Relaxed structures from a DFT study of CHCC adsorbed on Al-terminated RuAl(100)

They can include metastable forms and reference structures, such as a clean host or a free molecule. Learned potentials proposed many of the starting structures, and made any amorphous part.

A slab (Al48C3HRu36), relaxed in rev-vdW-DF2 with the first 48 atoms held:
88
Lattice="10.7907 0 0 -4.1503 9.9606 0 0 0 25" pbc="T T F"
Al 0 0 6
Al 4.15 0.83 6
Al 8.3 1.66 6
Al 1.66 2.49 6
Al 5.81 3.32 6
Al -0.83 4.15 6
Al 3.32 4.98 6
Al 7.471 5.81 6
Al 0.83 6.64 6
Al 4.98 7.471 6
Al -1.66 8.3 6
Al 2.49 9.131 6
Ru 2.075 0.415 7.496
Ru 6.225 1.245 7.496
Ru -0.415 2.075 7.496
Ru 3.735 2.905 7.496
Ru 7.886 3.735 7.496
Ru 1.245 4.565 7.496
Ru 5.395 5.395 7.496
Ru -1.245 6.225 7.496
Ru 2.905 7.056 7.496
Ru 7.055 7.886 7.496
Ru 0.415 8.716 7.496
Ru 4.565 9.546 7.496
Al 0 0 8.993
Al 4.15 0.83 8.993
Al 8.3 1.66 8.993
Al 1.66 2.49 8.993
Al 5.81 3.32 8.993
Al -0.83 4.15 8.993
Al 3.32 4.98 8.993
Al 7.471 5.81 8.993
Al 0.83 6.64 8.993
Al 4.98 7.471 8.993
Al -1.66 8.3 8.993
Al 2.49 9.131 8.993
Ru 2.075 0.415 10.489
Ru 6.225 1.245 10.489
Ru -0.415 2.075 10.489
Ru 3.735 2.905 10.489
Ru 7.886 3.735 10.489
Ru 1.245 4.565 10.489
Ru 5.395 5.395 10.489
Ru -1.245 6.225 10.489
Ru 2.905 7.056 10.489
Ru 7.055 7.886 10.489
Ru 0.415 8.716 10.489
Ru 4.565 9.546 10.489
Al 10.763 0.009 11.957
Al 4.183 0.787 11.978
Al 8.288 1.668 11.999
Al 1.608 2.504 11.978
Al 5.87 3.303 11.976
Al -0.818 4.141 11.998
Al 3.281 5.029 11.975
Al 7.502 5.802 11.956
Al 0.843 6.632 11.999
Al 4.96 7.497 11.956
Al -1.641 8.278 11.957
Al 2.477 9.138 11.998
Ru 3.741 2.914 13.333
Ru 2.071 0.408 13.425
Ru 5.402 5.405 13.406
Ru -1.231 6.213 13.527
Ru 7.055 7.885 13.499
Ru 4.548 9.554 13.527
Ru 6.153 1.288 13.649
Ru -0.4 2.071 13.574
Ru 7.871 3.739 13.578
Ru 1.313 4.515 13.648
Ru 2.915 7.044 13.578
Ru 0.405 8.728 13.574
Al 8.288 1.661 14.815
Al -0.816 4.146 14.819
Al 7.451 5.819 14.772
Al 0.836 6.629 14.815
Al 4.996 7.456 14.772
Al -1.673 8.305 14.771
Al 2.481 9.142 14.819
Al -4.141 9.95 14.771
Al 4.025 0.862 14.952
Al 1.738 2.387 14.952
Al 5.756 3.416 14.953
Al 3.429 4.968 14.953
C 4.407 3.913 16.41
C 2.967 1.75 16.581
C 3.716 2.877 16.74
H 2.585 1.178 17.435

A slab (Al48C3HRu36), relaxed in rev-vdW-DF2 with the first 48 atoms held:
88
Lattice="10.7907 0 0 -4.1503 9.9606 0 0 0 25" pbc="T T F"
Al 0 0 6
Al 4.15 0.83 6
Al 8.3 1.66 6
Al 1.66 2.49 6
Al 5.81 3.32 6
Al -0.83 4.15 6
Al 3.32 4.98 6
Al 7.471 5.81 6
Al 0.83 6.64 6
Al 4.98 7.471 6
Al -1.66 8.3 6
Al 2.49 9.131 6
Ru 2.075 0.415 7.496
Ru 6.225 1.245 7.496
Ru -0.415 2.075 7.496
Ru 3.735 2.905 7.496
Ru 7.886 3.735 7.496
Ru 1.245 4.565 7.496
Ru 5.395 5.395 7.496
Ru -1.245 6.225 7.496
Ru 2.905 7.056 7.496
Ru 7.055 7.886 7.496
Ru 0.415 8.716 7.496
Ru 4.565 9.546 7.496
Al 0 0 8.993
Al 4.15 0.83 8.993
Al 8.3 1.66 8.993
Al 1.66 2.49 8.993
Al 5.81 3.32 8.993
Al -0.83 4.15 8.993
Al 3.32 4.98 8.993
Al 7.471 5.81 8.993
Al 0.83 6.64 8.993
Al 4.98 7.471 8.993
Al -1.66 8.3 8.993
Al 2.49 9.131 8.993
Ru 2.075 0.415 10.489
Ru 6.225 1.245 10.489
Ru -0.415 2.075 10.489
Ru 3.735 2.905 10.489
Ru 7.886 3.735 10.489
Ru 1.245 4.565 10.489
Ru 5.395 5.395 10.489
Ru -1.245 6.225 10.489
Ru 2.905 7.056 10.489
Ru 7.055 7.886 10.489
Ru 0.415 8.716 10.489
Ru 4.565 9.546 10.489
Al 0.041 0.029 11.969
Al 4.117 0.822 11.967
Al 8.308 1.702 11.972
Al 1.638 2.483 11.988
Al 5.805 3.353 11.967
Al -0.829 4.129 11.988
Al 3.319 5.003 11.988
Al 7.478 5.772 11.967
Al 0.85 6.648 11.988
Al 4.969 7.422 11.969
Al -1.622 8.309 11.967
Al 2.455 9.107 11.972
Ru 4.575 9.539 13.349
Ru 6.213 1.254 13.432
Ru 7.074 7.873 13.414
Ru 3.721 2.914 13.53
Ru 1.244 4.566 13.537
Ru -1.232 6.217 13.534
Ru 2.05 0.401 13.564
Ru -0.471 2 13.639
Ru 7.882 3.706 13.564
Ru 5.399 5.424 13.564
Ru 2.953 7.136 13.639
Ru 0.441 8.73 13.564
Al 4.148 0.84 14.776
Al 1.636 2.479 14.802
Al 5.8 3.318 14.776
Al -0.834 4.125 14.806
Al 3.321 5.007 14.802
Al 7.479 5.817 14.778
Al 0.852 6.654 14.806
Al -1.663 8.29 14.778
Al 8.194 1.586 14.955
Al 5.078 7.52 14.953
Al 2.518 9.257 14.955
Al 6.633 9.852 14.953
C 5.568 8.877 16.402
C 7.558 0.357 16.581
C 4.534 9.567 16.737
H 6.985 0.739 17.434

A slab (Al48C3HRu36), relaxed in rev-vdW-DF2 with the first 48 atoms held:
88
Lattice="10.7907 0 0 -4.1503 9.9606 0 0 0 25" pbc="T T F"
Al 0 0 6
Al 4.15 0.83 6
Al 8.3 1.66 6
Al 1.66 2.49 6
Al 5.81 3.32 6
Al -0.83 4.15 6
Al 3.32 4.98 6
Al 7.471 5.81 6
Al 0.83 6.64 6
Al 4.98 7.471 6
Al -1.66 8.3 6
Al 2.49 9.131 6
Ru 2.075 0.415 7.496
Ru 6.225 1.245 7.496
Ru -0.415 2.075 7.496
Ru 3.735 2.905 7.496
Ru 7.886 3.735 7.496
Ru 1.245 4.565 7.496
Ru 5.395 5.395 7.496
Ru -1.245 6.225 7.496
Ru 2.905 7.056 7.496
Ru 7.055 7.886 7.496
Ru 0.415 8.716 7.496
Ru 4.565 9.546 7.496
Al 0 0 8.993
Al 4.15 0.83 8.993
Al 8.3 1.66 8.993
Al 1.66 2.49 8.993
Al 5.81 3.32 8.993
Al -0.83 4.15 8.993
Al 3.32 4.98 8.993
Al 7.471 5.81 8.993
Al 0.83 6.64 8.993
Al 4.98 7.471 8.993
Al -1.66 8.3 8.993
Al 2.49 9.131 8.993
Ru 2.075 0.415 10.489
Ru 6.225 1.245 10.489
Ru -0.415 2.075 10.489
Ru 3.735 2.905 10.489
Ru 7.886 3.735 10.489
Ru 1.245 4.565 10.489
Ru 5.395 5.395 10.489
Ru -1.245 6.225 10.489
Ru 2.905 7.056 10.489
Ru 7.055 7.886 10.489
Ru 0.415 8.716 10.489
Ru 4.565 9.546 10.489
Al 4.147 0.844 11.975
Al 8.304 1.641 11.968
Al 1.677 2.495 11.979
Al 5.801 3.325 11.992
Al -0.821 4.151 11.964
Al 3.319 4.964 11.986
Al 7.456 5.813 11.973
Al 0.81 6.637 11.953
Al 4.999 7.467 11.987
Al -1.669 8.303 11.968
Al 2.486 9.161 11.958
Al 6.636 9.954 11.974
Ru 2.886 7.076 13.414
Ru 2.074 0.414 13.521
Ru 6.227 1.251 13.528
Ru -0.405 2.073 13.526
Ru 7.881 3.726 13.492
Ru 1.246 4.572 13.54
Ru 5.372 5.385 13.543
Ru -1.239 6.228 13.51
Ru 0.405 8.723 13.527
Ru 3.77 2.942 13.579
Ru 7.041 7.866 13.558
Ru 4.566 9.518 13.558
Al 4.15 0.852 14.79
Al 8.308 1.655 14.773
Al 1.688 2.494 14.79
Al -0.846 4.149 14.773
Al 7.5 5.784 14.782
Al 0.849 6.654 14.772
Al -1.675 8.294 14.792
Al 2.483 9.117 14.777
Al -4.144 9.954 14.799
Al 3.246 5.035 14.918
Al 4.94 7.47 14.923
Al 5.897 3.258 15.002
C 4.692 5.85 16.029
C 5.437 4.95 16.669
C 6.12 3.872 16.937
H 6.414 3.418 17.879

A slab (Al48C3HRu36), relaxed in rev-vdW-DF2 with the first 48 atoms held:
88
Lattice="10.7907 0 0 -4.1503 9.9606 0 0 0 25" pbc="T T F"
Al 0 0 6
Al 4.15 0.83 6
Al 8.3 1.66 6
Al 1.66 2.49 6
Al 5.81 3.32 6
Al -0.83 4.15 6
Al 3.32 4.98 6
Al 7.471 5.81 6
Al 0.83 6.64 6
Al 4.98 7.471 6
Al -1.66 8.3 6
Al 2.49 9.131 6
Ru 2.075 0.415 7.496
Ru 6.225 1.245 7.496
Ru -0.415 2.075 7.496
Ru 3.735 2.905 7.496
Ru 7.886 3.735 7.496
Ru 1.245 4.565 7.496
Ru 5.395 5.395 7.496
Ru -1.245 6.225 7.496
Ru 2.905 7.056 7.496
Ru 7.055 7.886 7.496
Ru 0.415 8.716 7.496
Ru 4.565 9.546 7.496
Al 0 0 8.993
Al 4.15 0.83 8.993
Al 8.3 1.66 8.993
Al 1.66 2.49 8.993
Al 5.81 3.32 8.993
Al -0.83 4.15 8.993
Al 3.32 4.98 8.993
Al 7.471 5.81 8.993
Al 0.83 6.64 8.993
Al 4.98 7.471 8.993
Al -1.66 8.3 8.993
Al 2.49 9.131 8.993
Ru 2.075 0.415 10.489
Ru 6.225 1.245 10.489
Ru -0.415 2.075 10.489
Ru 3.735 2.905 10.489
Ru 7.886 3.735 10.489
Ru 1.245 4.565 10.489
Ru 5.395 5.395 10.489
Ru -1.245 6.225 10.489
Ru 2.905 7.056 10.489
Ru 7.055 7.886 10.489
Ru 0.415 8.716 10.489
Ru 4.565 9.546 10.489
Al 0.001 0.017 11.986
Al 4.141 0.83 11.964
Al 8.31 1.655 11.992
Al 1.643 2.485 11.978
Al 5.806 3.34 11.967
Al -0.827 4.136 11.975
Al 3.324 4.987 11.974
Al 7.474 5.78 11.958
Al 0.839 6.638 11.968
Al 4.961 7.474 11.987
Al -1.64 8.304 11.953
Al 2.505 9.127 11.973
Ru 7.075 7.865 13.414
Ru 2.074 0.408 13.54
Ru 6.23 1.254 13.492
Ru 3.725 2.908 13.526
Ru 7.884 3.73 13.528
Ru 1.246 4.566 13.52
Ru -1.235 6.218 13.527
Ru 0.409 8.713 13.51
Ru 4.589 9.556 13.543
Ru -0.45 2.038 13.579
Ru 5.395 5.423 13.558
Ru 2.92 7.075 13.558
Al 4.166 0.832 14.773
Al 1.632 2.486 14.79
Al 5.803 3.325 14.772
Al -0.83 4.128 14.79
Al 3.314 4.987 14.798
Al 7.477 5.824 14.777
Al 0.845 6.646 14.792
Al -1.679 8.287 14.772
Al 2.461 9.158 14.782
Al 5.02 7.47 14.923
Al -4.077 9.906 14.918
Al 8.214 1.723 15.002
C 5.268 9.09 16.029
C 8.673 0.029 16.668
C 7.988 1.107 16.935
H 7.695 1.56 17.879

A slab (Al48C3HRu36), relaxed in rev-vdW-DF2 with the first 48 atoms held:
88
Lattice="10.7907 0 0 -4.1503 9.9606 0 0 0 25" pbc="T T F"
Al 0 0 6
Al 4.15 0.83 6
Al 8.3 1.66 6
Al 1.66 2.49 6
Al 5.81 3.32 6
Al -0.83 4.15 6
Al 3.32 4.98 6
Al 7.471 5.81 6
Al 0.83 6.64 6
Al 4.98 7.471 6
Al -1.66 8.3 6
Al 2.49 9.131 6
Ru 2.075 0.415 7.496
Ru 6.225 1.245 7.496
Ru -0.415 2.075 7.496
Ru 3.735 2.905 7.496
Ru 7.886 3.735 7.496
Ru 1.245 4.565 7.496
Ru 5.395 5.395 7.496
Ru -1.245 6.225 7.496
Ru 2.905 7.056 7.496
Ru 7.055 7.886 7.496
Ru 0.415 8.716 7.496
Ru 4.565 9.546 7.496
Al 0 0 8.993
Al 4.15 0.83 8.993
Al 8.3 1.66 8.993
Al 1.66 2.49 8.993
Al 5.81 3.32 8.993
Al -0.83 4.15 8.993
Al 3.32 4.98 8.993
Al 7.471 5.81 8.993
Al 0.83 6.64 8.993
Al 4.98 7.471 8.993
Al -1.66 8.3 8.993
Al 2.49 9.131 8.993
Ru 2.075 0.415 10.489
Ru 6.225 1.245 10.489
Ru -0.415 2.075 10.489
Ru 3.735 2.905 10.489
Ru 7.886 3.735 10.489
Ru 1.245 4.565 10.489
Ru 5.395 5.395 10.489
Ru -1.245 6.225 10.489
Ru 2.905 7.056 10.489
Ru 7.055 7.886 10.489
Ru 0.415 8.716 10.489
Ru 4.565 9.546 10.489
Al 4.189 0.838 11.967
Al 8.265 1.637 11.972
Al 1.7 2.519 11.97
Al 5.777 3.312 11.967
Al -0.823 4.191 11.972
Al 3.298 4.973 11.988
Al 7.465 5.843 11.967
Al 0.831 6.619 11.988
Al 4.979 7.493 11.988
Al -1.653 8.261 11.967
Al 2.51 9.138 11.988
Al 6.63 9.913 11.969
Ru 2.094 0.403 13.414
Ru -0.405 2.069 13.35
Ru 7.873 3.744 13.432
Ru 5.381 5.404 13.53
Ru 2.904 7.056 13.537
Ru 0.428 8.707 13.535
Ru 6.251 1.259 13.563
Ru 3.709 2.891 13.564
Ru 1.189 4.489 13.639
Ru -1.248 6.195 13.564
Ru 7.059 7.915 13.564
Ru 4.613 9.625 13.637
Al 4.147 0.82 14.778
Al 5.808 3.33 14.776
Al 3.295 4.968 14.802
Al 7.46 5.808 14.776
Al 0.826 6.613 14.807
Al 4.981 7.498 14.802
Al -1.652 8.306 14.778
Al 2.513 9.145 14.806
Al 0.096 0.048 14.952
Al 8.326 1.785 14.953
Al 1.651 2.381 14.954
Al -0.938 4.076 14.957
C 0.585 1.405 16.4
C 9.213 2.842 16.581
C -0.452 2.092 16.735
H 8.642 3.218 17.438
